Relaxed crystal structures

CaInF5 (C2/c), relaxed in r2SCAN:
{"group": "C2/c", "cell": {"a": 9.322, "b": 6.734, "c": 7.945, "beta": 115.21}, "sites": [["Ca", "4e", 0, 0.4615, 0.25], ["In", "4a", 0, 0, 0], ["F", "4e", 0, 0.1047, 0.25], ["F", "8f", 0.0123, 0.3052, 0.966], ["F", "8f", 0.2398, 0.0249, 0.6257]]}

KPbF5 (C2/c), relaxed in r2SCAN:
{"group": "C2/c", "cell": {"a": 10.17, "b": 7.297, "c": 8.559, "beta": 115.2}, "sites": [["K", "4e", 0, 0.4659, 0.25], ["Pb", "4a", 0, 0, 0], ["F", "4e", 0, 0.0614, 0.25], ["F", "8f", 0.0106, 0.2785, 0.9748], ["F", "8f", 0.2194, 0.0156, 0.6131]]}

LiGeF5 (C2/c), relaxed in r2SCAN:
{"group": "C2/c", "cell": {"a": 7.845, "b": 6.733, "c": 7.327, "beta": 118.26}, "sites": [["Li", "4e", 0, 0.4303, 0.25], ["Ge", "4a", 0, 0, 0], ["F", "4e", 0, 0.9283, 0.25], ["F", "8f", 0.0362, 0.2532, 0.4635], ["F", "8f", 0.2529, 0.039, 0.1372]]}

CaGaF5 (C2/c), relaxed in r2SCAN:
{"group": "C2/c", "cell": {"a": 8.921, "b": 6.411, "c": 7.572, "beta": 115.21}, "sites": [["Ca", "4e", 0, 0.4553, 0.25], ["Ga", "4a", 0, 0, 0], ["F", "4e", 0, 0.0748, 0.25], ["F", "8f", 0.0125, 0.293, 0.9713], ["F", "8f", 0.2275, 0.0204, 0.6174]]}

CaLuF5 (C2/c), relaxed in r2SCAN:
{"group": "C2/c", "cell": {"a": 9.473, "b": 6.855, "c": 8.085, "beta": 115.14}, "sites": [["Ca", "4e", 0, 0.4638, 0.25], ["Lu", "4a", 0, 0, 0], ["F", "4e", 0, 0.1108, 0.25], ["F", "8f", 0.0148, 0.3073, 0.9613], ["F", "8f", 0.2443, 0.0314, 0.6298]]}
